Relaxed surfaces of Y3Al5O12 (Ia-3d)

Miller indices refer to the conventional cell with roughly a = 12.0 Å. A slab's termination, or an adsorbate's site, needn't be the most stable one. Unless it was free, the lattice is the bulk crystal's, which may come from another functional.

A (100) slab with AlY7O14 beyond the crystal's formula (Al76O194Y52, net moment 4 μB), relaxed in r2SCAN:
322
Lattice="16.9853 0 0 0 16.9853 0 0 0 27.8855" pbc="T T F"
O 4.617 13.307 7.64
Y 6.282 14.721 8.033
Y 6.381 6.347 8.073
Y 14.866 6.385 8.075
Y 14.803 14.877 8.061
O 16.655 5.096 8.25
O 7.658 4.565 8.263
O 13.068 7.659 8.262
O 5.092 8.136 8.266
O 16.121 13.088 8.276
O 8.174 13.53 8.262
O 4.562 16.177 8.267
O 13.567 16.668 8.256
O 7.477 1.486 8.928
O 13.748 2.777 8.922
O 2.773 5.263 8.921
O 9.976 7.47 8.928
O 15.975 9.986 8.911
O 5.303 11.187 8.903
O 11.258 13.754 8.923
O 1.445 16.006 8.914
O 10.167 0.612 9.147
O 0.612 1.725 9.143
O 3.621 2.534 9.15
O 11.038 3.615 9.148
O 12.116 11.044 9.145
O 2.522 12.215 9.105
O 1.723 9.212 9.164
O 9.134 10.177 9.152
Al 3.176 15.919 9.323
Al 13.785 1.059 9.379
Al 7.425 3.193 9.386
Al 1.049 5.324 9.36
Al 11.693 7.429 9.382
Al 5.345 9.494 9.389
Al 15.919 11.695 9.388
Al 4.331 12.675 9.423
Al 9.531 13.79 9.378
Y 5.296 1.05 9.48
Y 15.947 3.172 9.487
Y 9.589 5.271 9.49
Y 3.169 7.461 9.482
Y 13.765 9.593 9.487
Y 7.478 11.645 9.495
Y 0.94 13.885 9.505
Y 11.61 15.956 9.497
Al 0.073 8.655 9.648
Al 0.091 0.098 9.653
Al 8.517 0.097 9.653
Al 12.675 4.13 9.659
Al 4.131 4.173 9.655
O 14.293 5.169 9.725
O 5.158 5.791 9.728
O 7.589 6.926 9.726
O 15.44 7.601 9.726
Al 8.622 8.542 9.667
Al 12.607 12.684 9.659
O 13.636 14.296 9.727
O 16.053 15.444 9.712
O 6.926 16.078 9.723
O 5.916 13.596 9.873
O 0.977 6.981 10.004
O 3.212 14.216 9.966
O 15.413 0.972 10.065
O 5.801 3.28 10.075
O 11.778 5.803 10.073
O 6.955 9.431 10.096
O 14.298 11.779 10.078
O 9.45 15.41 10.085
O 3.534 0.098 10.623
O 12.578 0.692 10.627
O 8.64 3.555 10.635
O 0.688 4.126 10.623
O 12.054 8.641 10.632
O 4.111 9.17 10.63
O 0.159 12.061 10.624
O 9.199 12.587 10.648
Y 2.13 2.121 10.719
Y 10.594 2.114 10.726
Y 10.611 10.616 10.729
Y 2.174 10.626 10.809
Al 6.375 6.358 10.941
Al 14.865 6.385 10.937
Al 14.839 14.874 10.94
Al 6.427 14.881 10.954
O 4.085 12.032 11.213
O 0.704 0.166 11.331
O 8.653 0.71 11.34
O 12.574 3.529 11.34
O 3.52 4.078 11.334
O 9.224 8.654 11.348
O 0.176 9.226 11.34
O 12.023 12.579 11.345
O 5.776 0.978 11.811
O 15.451 3.274 11.811
O 9.48 5.778 11.819
O 3.252 6.959 11.803
O 14.276 9.48 11.811
O 6.982 11.741 11.831
O 0.976 14.286 11.8
O 11.752 15.451 11.82
O 16.147 5.949 12.048
O 15.301 13.601 12.046
O 5.098 15.293 12.042
O 6.812 5.088 12.059
O 13.592 6.812 12.058
O 5.931 7.628 12.058
O 7.675 14.435 12.107
O 14.418 16.147 12.057
Al 12.731 0.031 12.419
Al 8.491 4.215 12.424
Al 0.029 4.255 12.412
Al 4.261 8.508 12.416
Al 12.718 8.492 12.419
Al 5.318 11.671 12.425
Al 8.527 12.734 12.443
Al 16.981 12.718 12.417
Y 3.192 13.772 12.417
Al 4.223 16.973 12.407
Al 7.404 1.061 12.505
Y 15.951 1.093 12.472
Y 5.282 3.157 12.458
Al 13.824 3.187 12.504
Al 3.179 5.329 12.497
Y 11.655 5.278 12.468
Al 9.562 7.404 12.511
Y 1.076 7.456 12.467
Y 7.464 9.582 12.479
Al 15.903 9.565 12.501
Y 13.773 11.66 12.465
Al 11.668 13.824 12.514
Al 1.07 15.911 12.505
Y 9.563 15.937 12.477
O 11.062 0.838 12.805
O 3.403 1.667 12.78
O 0.836 2.577 12.789
O 10.167 3.409 12.805
O 2.573 9.339 12.789
O 11.912 10.169 12.802
O 9.337 11.055 12.801
O 1.681 11.899 12.787
O 5.27 10.015 13.037
O 13.77 1.525 13.068
O 7.462 2.723 13.071
O 1.518 5.282 13.065
O 11.225 7.463 13.078
O 15.955 11.229 13.062
O 10.019 13.758 13.101
O 2.732 15.943 13.057
O 4.93 12.897 13.636
O 13.444 4.431 13.691
O 4.425 4.948 13.679
O 8.319 7.788 13.696
O 16.28 8.319 13.683
O 12.92 13.444 13.694
O 16.806 16.288 13.684
O 7.787 16.808 13.696
Al 2.125 2.123 13.934
Y 6.369 6.359 13.943
Y 14.862 6.371 13.943
Al 2.118 10.616 13.95
Al 10.621 10.616 13.936
Y 6.369 14.855 13.943
Y 14.862 14.871 13.943
Al 10.614 2.123 13.951
O 16.281 4.431 14.194
O 8.314 4.948 14.206
O 4.42 7.788 14.19
O 13.444 8.319 14.203
O 7.809 12.897 14.25
O 16.804 13.444 14.191
O 12.918 16.288 14.201
O 4.952 16.808 14.19
O 15.954 1.525 14.818
O 5.277 2.723 14.815
O 11.221 5.282 14.82
O 1.514 7.463 14.807
O 7.469 10.015 14.848
O 13.77 11.229 14.824
O 2.72 13.758 14.784
O 10.007 15.943 14.828
O 1.677 0.838 15.081
O 9.336 1.667 15.106
O 11.903 2.577 15.096
O 2.572 3.409 15.081
O 10.166 9.339 15.097
O 0.827 10.169 15.084
O 3.402 11.055 15.085
O 11.058 11.899 15.099
Al 5.335 1.061 15.381
Y 13.774 1.093 15.413
Y 7.457 3.157 15.428
Al 15.9 3.187 15.381
Y 1.084 5.278 15.417
Al 9.56 5.329 15.388
Al 3.177 7.404 15.374
Y 11.663 7.456 15.419
Y 5.275 9.582 15.406
Al 13.822 9.565 15.384
Y 15.951 11.66 15.421
Al 4.212 12.734 15.443
Al 1.071 13.824 15.371
Y 3.176 15.937 15.408
Al 11.669 15.911 15.381
Al 0.008 0.031 15.467
Al 4.248 4.215 15.461
Al 12.71 4.255 15.474
Al 0.021 8.492 15.467
Al 8.478 8.508 15.469
Al 7.421 11.671 15.461
Al 12.743 12.718 15.468
Y 9.547 13.772 15.468
Al 8.516 16.973 15.478
O 5.927 5.088 15.826
O 13.577 5.949 15.837
O 16.132 6.812 15.827
O 6.808 7.628 15.827
O 14.423 13.601 15.84
O 5.064 14.435 15.778
O 7.641 15.293 15.844
O 15.307 16.147 15.829
O 6.963 0.978 16.074
O 14.273 3.274 16.075
O 3.259 5.778 16.066
O 9.487 6.959 16.083
O 15.448 9.48 16.075
O 5.757 11.741 16.054
O 11.763 14.286 16.085
O 0.987 15.451 16.065
O 4.086 0.71 16.546
O 0.165 3.529 16.545
O 3.515 8.654 16.538
O 12.563 9.226 16.545
O 0.716 12.579 16.541
O 12.035 0.166 16.554
O 9.219 4.078 16.551
O 8.654 12.032 16.672
Al 6.364 6.358 16.945
Al 14.859 6.385 16.948
Al 6.312 14.881 16.932
Al 14.886 14.874 16.945
Y 10.565 10.626 17.076
Y 2.145 2.114 17.159
Y 10.609 2.121 17.167
Y 2.128 10.616 17.157
O 3.54 12.587 17.238
O 9.205 0.098 17.262
O 0.161 0.692 17.258
O 4.099 3.555 17.251
O 12.051 4.126 17.263
O 0.685 8.641 17.254
O 8.628 9.17 17.255
O 12.58 12.061 17.262
O 14.311 0.972 17.821
O 6.938 3.28 17.811
O 0.961 5.803 17.813
O 5.784 9.431 17.79
O 15.427 11.779 17.807
O 3.289 15.41 17.801
O 11.762 6.981 17.882
O 9.527 14.216 17.92
O 6.823 13.596 18.013
Al 4.222 0.097 18.233
Al 12.648 0.098 18.233
Al 0.064 4.13 18.227
Al 8.608 4.173 18.231
O 15.431 5.169 18.161
O 7.581 5.791 18.158
O 5.15 6.926 18.159
O 14.284 7.601 18.159
Al 4.117 8.542 18.219
Al 12.666 8.655 18.237
Al 0.132 12.684 18.227
O 16.089 14.296 18.159
O 13.671 15.444 18.173
O 5.813 16.078 18.163
Y 7.443 1.05 18.406
Y 13.778 3.172 18.398
Y 3.15 5.271 18.395
Y 9.57 7.461 18.403
Y 15.959 9.593 18.398
Y 5.261 11.645 18.391
Y 11.799 13.885 18.381
Y 1.129 15.956 18.389
Al 15.939 1.059 18.507
Al 5.314 3.193 18.499
Al 11.69 5.324 18.525
Al 1.046 7.429 18.503
Al 7.394 9.494 18.496
Al 13.805 11.695 18.498
Al 8.408 12.675 18.462
Al 3.208 13.79 18.508
Al 9.563 15.919 18.563
O 2.572 0.612 18.738
O 12.127 1.725 18.742
O 9.118 2.534 18.736
O 1.701 3.615 18.737
O 11.016 9.212 18.722
O 3.605 10.177 18.734
O 0.623 11.044 18.741
O 10.217 12.215 18.78
O 5.262 1.486 18.958
O 15.977 2.777 18.964
O 9.966 5.263 18.964
O 2.763 7.47 18.958
O 13.75 9.986 18.975
O 7.436 11.187 18.982
O 1.481 13.754 18.962
O 11.294 16.006 18.972
O 5.081 4.565 19.622
O 13.069 5.096 19.636
O 16.657 7.659 19.623
O 7.647 8.136 19.62
O 13.604 13.088 19.609
O 4.565 13.53 19.623
O 8.177 16.177 19.619
O 16.157 16.668 19.629
Y 6.358 6.347 19.813
Y 14.858 6.385 19.81
Y 14.922 14.877 19.825
Y 6.457 14.721 19.853
O 8.122 13.307 20.246
